Relaxed structures: P6/mmm ScB2(10-11) on Pnma Rb2ZnCl4(010)

8 cells of ScB2(10-11) on 1 of Rb2ZnCl4(010), with [10-1-2] along [100]; the film is strained by +3.4% and +0.1% in the plane and −0.4% along its normal. The learned potential PET-MAD placed the film on the substrate, for up to three pairs of terminations. DFT then relaxed up to 6 Å on each side of the interface, with the rest of the substrate held and the rest of the film rigid, and the same atoms of each slab alone.

The interface (96 B, 48 Cl, 24 Rb, 48 Sc and 12 Zn atoms), relaxed in r2SCAN+rVV10:
228
Lattice="9.216 0 0 0 12.5919 0 0 0 48" pbc="T T F"
Cl 1.658 8.369 7.041
Cl 6.265 10.529 7.035
Zn 2.461 7.184 8.728
Zn 7.07 11.715 8.727
Cl 6.362 1.272 8.826
Cl 1.754 5.032 8.814
Rb 7.949 8.185 8.76
Rb 3.346 10.721 8.768
Cl 4.71 7.323 9.059
Cl 0.101 11.573 9.055
Rb 0.154 2.24 9.163
Rb 4.761 4.064 9.163
Cl 3.044 1.597 10.395
Cl 7.655 4.702 10.394
Cl 1.565 8.199 10.599
Cl 6.178 10.692 10.595
Zn 2.096 0.908 12.337
Zn 6.706 5.389 12.336
Rb 4.417 8.473 12.337
Rb 9.023 10.417 12.338
Rb 5.742 0.899 12.366
Cl 9.078 1.212 12.363
Cl 4.472 5.077 12.364
Rb 1.135 5.402 12.364
Cl 7.483 7.511 12.505
Cl 2.876 11.378 12.498
Cl 2.959 1.957 14.138
Cl 7.567 4.339 14.138
Cl 1.649 8.253 14.062
Cl 6.257 10.635 14.062
Cl 6.287 1.135 15.876
Rb 0.156 2.219 15.876
Rb 4.764 4.077 15.876
Cl 1.679 5.161 15.876
Zn 2.543 7.263 15.876
Rb 8.057 7.328 15.876
Cl 4.784 7.391 15.876
Cl 0.176 11.496 15.876
Rb 3.449 11.56 15.876
Zn 7.151 11.625 15.876
Cl 2.959 1.957 17.613
Cl 7.567 4.339 17.613
Cl 1.649 8.253 17.689
Cl 6.257 10.635 17.689
Zn 2.065 0.967 19.427
Rb 5.767 1.032 19.427
Cl 9.04 1.095 19.427
Cl 4.432 5.2 19.427
Rb 1.159 5.264 19.427
Zn 6.673 5.329 19.427
Cl 7.537 7.431 19.427
Rb 4.452 8.515 19.427
Rb 9.06 10.373 19.427
Cl 2.929 11.457 19.427
Cl 2.959 1.957 21.24
Cl 7.567 4.339 21.24
Cl 1.649 8.253 21.164
Cl 6.257 10.635 21.164
Cl 4.889 7.381 22.554
Rb 8.109 7.385 22.632
Cl 6.269 1.21 22.769
Rb 4.77 4.13 22.838
Rb 3.361 11.19 22.925
Cl 0.06 11.38 22.934
Zn 2.683 7.299 22.97
Zn 7.043 11.697 22.986
Rb 0.248 2.098 23.063
Cl 1.69 5.258 23.113
Cl 7.474 3.912 24.666
Cl 2.245 8.553 24.776
Cl 6.115 10.991 24.913
Cl 2.289 0.245 25.756
Cl 7.862 7.431 25.765
Cl 4.524 5.6 25.896
Zn 6.723 5.472 26.066
Rb 9.19 10.382 26.227
Rb 5.375 1.446 26.628
Rb 1.364 5.765 26.636
Rb 5.165 8.691 26.822
Cl 8.324 0.639 27.352
Zn 1.528 0.415 27.948
Cl 7.788 4.731 27.944
Cl 2.85 3.107 27.954
Cl 2.549 9.544 28.087
B 1.179 0.085 29.959
Sc 7.709 0.084 29.954
B 5.761 1.65 30.026
B 1.181 6.36 29.986
B 5.774 7.931 29.996
B 5.77 11.083 29.982
B 0.971 3.222 30.127
Sc 7.695 3.221 30.121
Sc 3.119 4.772 30.102
B 5.622 4.785 30.124
Sc 7.726 6.354 30.099
Sc 3.133 7.938 30.129
B 0.938 9.514 30.061
Sc 7.669 9.499 30.137
Sc 3.181 11.091 30.126
Sc 3.168 1.662 30.154
B 5.177 0.073 30.469
B 0.56 1.655 30.52
B 5.195 3.207 30.531
B 0.597 4.809 30.518
B 5.15 6.368 30.478
B 0.548 7.918 30.473
B 5.205 9.507 30.514
B 0.553 11.094 30.474
B 4 0.068 31.931
B 8.611 1.638 31.93
B 3.976 3.228 31.938
B 8.598 4.785 31.926
B 3.987 6.356 31.94
B 8.605 7.946 31.929
B 3.977 9.509 31.913
B 8.616 11.091 31.915
Sc 1.449 0.072 32.301
Sc 6.06 1.638 32.343
Sc 1.439 6.366 32.342
Sc 6.045 7.932 32.335
Sc 1.466 9.509 32.336
Sc 6.052 11.094 32.324
Sc 1.48 3.221 32.37
Sc 6.086 4.79 32.363
B 8.078 0.068 32.631
B 3.452 1.64 32.648
B 8.066 3.21 32.648
B 8.066 6.367 32.641
B 3.444 7.933 32.639
B 8.064 9.517 32.642
B 3.444 11.088 32.637
B 3.45 4.795 32.65
B 6.934 0.066 34.076
B 2.32 1.636 34.084
B 6.93 3.212 34.083
B 2.322 4.795 34.082
B 6.932 6.367 34.084
B 2.319 7.935 34.081
B 6.93 9.515 34.077
B 2.32 11.09 34.077
Sc 4.361 0.066 34.416
Sc 8.954 1.641 34.422
Sc 4.346 3.216 34.425
Sc 8.956 4.787 34.423
Sc 4.351 6.365 34.419
Sc 8.961 7.942 34.42
Sc 4.349 9.515 34.418
Sc 8.953 11.087 34.42
B 1.763 0.068 34.796
B 6.371 1.642 34.796
B 1.763 3.216 34.796
B 6.371 4.79 34.796
B 1.763 6.364 34.796
B 6.371 7.938 34.796
B 1.763 9.512 34.796
B 6.371 11.086 34.796
B 0.617 0.068 36.228
B 5.225 1.642 36.228
B 0.617 3.216 36.228
B 5.225 4.79 36.228
B 0.617 6.364 36.228
B 5.225 7.938 36.228
B 0.617 9.512 36.228
B 5.225 11.086 36.228
Sc 7.26 0.07 36.583
Sc 2.652 1.644 36.583
Sc 7.26 3.218 36.583
Sc 2.652 4.792 36.583
Sc 7.26 6.366 36.583
Sc 2.652 7.94 36.583
Sc 7.26 9.514 36.583
Sc 2.652 11.088 36.583
B 4.663 0.069 36.932
B 0.055 1.642 36.932
B 4.663 3.216 36.932
B 0.055 4.79 36.932
B 4.663 6.364 36.932
B 0.055 7.938 36.932
B 4.663 9.512 36.932
B 0.055 11.086 36.932
B 3.538 0.068 38.385
B 8.146 1.642 38.385
B 3.538 3.216 38.385
B 8.146 4.79 38.385
B 3.538 6.363 38.385
B 8.146 7.938 38.385
B 3.538 9.511 38.385
B 8.146 11.085 38.385
Sc 0.954 0.069 38.672
Sc 5.562 1.643 38.672
Sc 0.954 3.217 38.672
Sc 5.562 4.791 38.672
Sc 0.954 6.365 38.672
Sc 5.562 7.939 38.672
Sc 0.954 9.513 38.672
Sc 5.562 11.087 38.672
B 7.609 0.068 39.089
B 3.001 1.642 39.089
B 7.609 3.216 39.089
B 3.001 4.79 39.089
B 7.609 6.363 39.089
B 3.001 7.937 39.089
B 7.609 9.511 39.089
B 3.001 11.085 39.089
B 6.399 0.067 40.564
B 1.791 1.641 40.564
B 6.399 3.215 40.564
B 1.791 4.789 40.564
B 6.399 6.363 40.564
B 1.791 7.937 40.564
B 6.399 9.511 40.564
B 1.791 11.085 40.564
Sc 3.845 0.069 40.897
Sc 8.453 1.643 40.897
Sc 3.845 3.217 40.897
Sc 8.453 4.791 40.897
Sc 3.845 6.365 40.897
Sc 8.453 7.939 40.897
Sc 3.845 9.513 40.897
Sc 8.453 11.087 40.897
B 1.221 0.065 41.006
B 5.829 1.639 41.006
B 1.221 3.213 41.006
B 5.829 4.787 41.006
B 1.221 6.361 41.006
B 5.829 7.935 41.006
B 1.221 9.509 41.006
B 5.829 11.083 41.006

The slab of Pnma Rb2ZnCl4(010) alone (48 Cl, 24 Rb and 12 Zn atoms), relaxed in r2SCAN+rVV10:
84
Lattice="9.216 0 0 0 12.5919 0 0 0 34.56" pbc="T T F"
Cl 1.658 8.369 6.668
Cl 6.265 10.529 6.662
Cl 1.754 5.032 8.441
Zn 2.461 7.184 8.355
Rb 7.949 8.185 8.386
Rb 3.346 10.721 8.395
Zn 7.07 11.715 8.354
Cl 6.362 1.272 8.453
Cl 4.71 7.323 8.686
Cl 0.101 11.573 8.682
Rb 0.154 2.24 8.79
Rb 4.761 4.064 8.79
Cl 3.044 1.597 10.022
Cl 7.655 4.702 10.021
Cl 1.565 8.199 10.226
Cl 6.178 10.692 10.222
Zn 2.096 0.908 11.964
Rb 5.742 0.899 11.993
Cl 9.078 1.212 11.99
Cl 4.472 5.077 11.991
Rb 1.135 5.402 11.991
Zn 6.706 5.389 11.963
Rb 4.417 8.473 11.964
Rb 9.023 10.417 11.965
Cl 7.483 7.511 12.131
Cl 2.876 11.378 12.125
Cl 1.649 8.253 13.689
Cl 6.257 10.635 13.689
Cl 2.959 1.957 13.765
Cl 7.567 4.339 13.765
Cl 6.287 1.135 15.503
Rb 0.156 2.219 15.503
Rb 4.764 4.077 15.503
Cl 1.679 5.161 15.503
Zn 2.543 7.263 15.503
Rb 8.057 7.328 15.503
Cl 4.784 7.391 15.503
Cl 0.176 11.496 15.503
Rb 3.449 11.56 15.503
Zn 7.151 11.625 15.503
Cl 2.959 1.957 17.24
Cl 7.567 4.339 17.24
Cl 1.649 8.253 17.316
Cl 6.257 10.635 17.316
Zn 2.065 0.967 19.053
Rb 5.767 1.032 19.053
Cl 9.04 1.095 19.053
Cl 4.432 5.2 19.053
Rb 1.159 5.264 19.053
Zn 6.673 5.329 19.053
Cl 7.537 7.431 19.053
Rb 4.452 8.515 19.053
Rb 9.06 10.373 19.053
Cl 2.929 11.457 19.053
Cl 1.649 8.253 20.791
Cl 6.257 10.635 20.791
Cl 2.959 1.957 20.867
Cl 7.567 4.339 20.867
Cl 6.345 1.218 22.427
Cl 1.735 5.077 22.425
Rb 0.198 2.175 22.593
Rb 4.804 4.119 22.595
Zn 2.513 7.199 22.591
Rb 8.079 7.215 22.56
Cl 4.747 7.509 22.564
Cl 0.144 11.381 22.561
Rb 3.468 11.672 22.564
Zn 7.124 11.691 22.587
Cl 3.041 1.9 24.334
Cl 7.653 4.403 24.333
Cl 1.562 7.893 24.53
Cl 6.173 10.965 24.517
Rb 4.451 8.52 25.762
Rb 9.063 10.358 25.752
Cl 9.125 1.024 25.893
Cl 4.521 5.26 25.891
Cl 7.456 7.572 26.114
Cl 2.856 11.308 26.082
Zn 2.163 0.868 26.2
Rb 5.878 1.897 26.184
Rb 1.275 4.393 26.17
Zn 6.774 5.418 26.207
Cl 2.985 2.04 27.895
Cl 7.592 4.234 27.898

The strained slab of P6/mmm ScB2(10-11) alone (96 B and 48 Sc atoms), relaxed in r2SCAN+rVV10:
144
Lattice="9.216 0 0 0 12.5919 0 0 0 24" pbc="T T F"
B 1.228 0.052 6.513
B 5.835 1.627 6.514
B 1.227 3.201 6.514
B 5.836 4.775 6.513
B 1.228 6.349 6.514
B 5.836 7.922 6.513
B 1.228 9.497 6.513
B 5.836 11.07 6.514
Sc 7.826 0.053 6.611
Sc 3.218 1.627 6.611
Sc 7.826 3.201 6.611
Sc 3.218 4.775 6.611
Sc 7.826 6.349 6.611
Sc 3.218 7.923 6.611
Sc 7.826 9.497 6.61
Sc 3.219 11.071 6.611
B 5.268 0.053 6.976
B 0.659 1.626 6.976
B 5.267 3.201 6.976
B 0.659 4.775 6.976
B 5.267 6.349 6.977
B 0.659 7.923 6.976
B 5.267 9.496 6.976
B 0.659 11.07 6.977
B 4.052 0.053 8.425
B 8.66 1.627 8.425
B 4.052 3.201 8.425
B 8.66 4.775 8.425
B 4.052 6.349 8.425
B 8.66 7.922 8.425
B 4.052 9.497 8.425
B 8.66 11.071 8.425
Sc 1.51 0.053 8.828
Sc 6.118 1.627 8.828
Sc 1.51 3.201 8.828
Sc 6.118 4.775 8.828
Sc 1.51 6.349 8.828
Sc 6.118 7.923 8.828
Sc 1.51 9.497 8.828
Sc 6.118 11.071 8.828
B 8.123 0.053 9.13
B 3.515 1.627 9.13
B 8.123 3.201 9.13
B 3.515 4.775 9.13
B 8.123 6.348 9.13
B 3.515 7.923 9.13
B 8.123 9.496 9.13
B 3.515 11.071 9.13
B 6.992 0.053 10.574
B 2.384 1.627 10.574
B 6.992 3.201 10.574
B 2.384 4.775 10.574
B 6.992 6.349 10.574
B 2.384 7.923 10.574
B 6.992 9.496 10.574
B 2.384 11.07 10.574
Sc 4.41 0.053 10.909
Sc 9.018 1.627 10.909
Sc 4.41 3.201 10.909
Sc 9.018 4.775 10.909
Sc 4.41 6.349 10.909
Sc 9.018 7.923 10.909
Sc 4.41 9.497 10.909
Sc 9.018 11.071 10.909
B 1.823 0.052 11.284
B 6.431 1.626 11.284
B 1.823 3.2 11.284
B 6.431 4.774 11.284
B 1.823 6.348 11.284
B 6.431 7.922 11.284
B 1.823 9.496 11.284
B 6.431 11.07 11.284
B 0.677 0.052 12.716
B 5.285 1.626 12.716
B 0.677 3.2 12.716
B 5.285 4.774 12.716
B 0.677 6.348 12.716
B 5.285 7.922 12.716
B 0.677 9.496 12.716
B 5.285 11.07 12.716
Sc 7.32 0.054 13.071
Sc 2.712 1.628 13.071
Sc 7.32 3.202 13.071
Sc 2.712 4.776 13.071
Sc 7.32 6.35 13.071
Sc 2.712 7.924 13.071
Sc 7.32 9.498 13.071
Sc 2.712 11.072 13.071
B 4.723 0.053 13.42
B 0.115 1.627 13.42
B 4.723 3.201 13.42
B 0.115 4.775 13.42
B 4.723 6.349 13.42
B 0.115 7.923 13.42
B 4.723 9.497 13.42
B 0.115 11.071 13.42
B 3.598 0.052 14.873
B 8.206 1.626 14.873
B 3.598 3.2 14.873
B 8.206 4.774 14.873
B 3.598 6.348 14.873
B 8.206 7.922 14.873
B 3.598 9.496 14.873
B 8.206 11.07 14.873
Sc 1.014 0.053 15.16
Sc 5.622 1.627 15.16
Sc 1.014 3.201 15.16
Sc 5.622 4.775 15.16
Sc 1.014 6.349 15.16
Sc 5.622 7.923 15.16
Sc 1.014 9.497 15.16
Sc 5.622 11.071 15.16
B 7.669 0.052 15.577
B 3.061 1.626 15.577
B 7.669 3.2 15.577
B 3.061 4.774 15.577
B 7.669 6.348 15.577
B 3.061 7.922 15.577
B 7.669 9.496 15.577
B 3.061 11.07 15.577
B 6.459 0.051 17.053
B 1.851 1.625 17.053
B 6.459 3.199 17.053
B 1.851 4.774 17.053
B 6.459 6.348 17.053
B 1.851 7.922 17.053
B 6.459 9.495 17.053
B 1.851 11.069 17.053
Sc 3.905 0.054 17.385
Sc 8.513 1.628 17.385
Sc 3.905 3.202 17.385
Sc 8.513 4.776 17.385
Sc 3.905 6.35 17.385
Sc 8.513 7.924 17.385
Sc 3.905 9.498 17.385
Sc 8.513 11.072 17.385
B 1.281 0.049 17.494
B 5.889 1.623 17.494
B 1.281 3.197 17.494
B 5.889 4.771 17.494
B 1.281 6.345 17.494
B 5.889 7.919 17.494
B 1.281 9.493 17.494
B 5.889 11.067 17.494
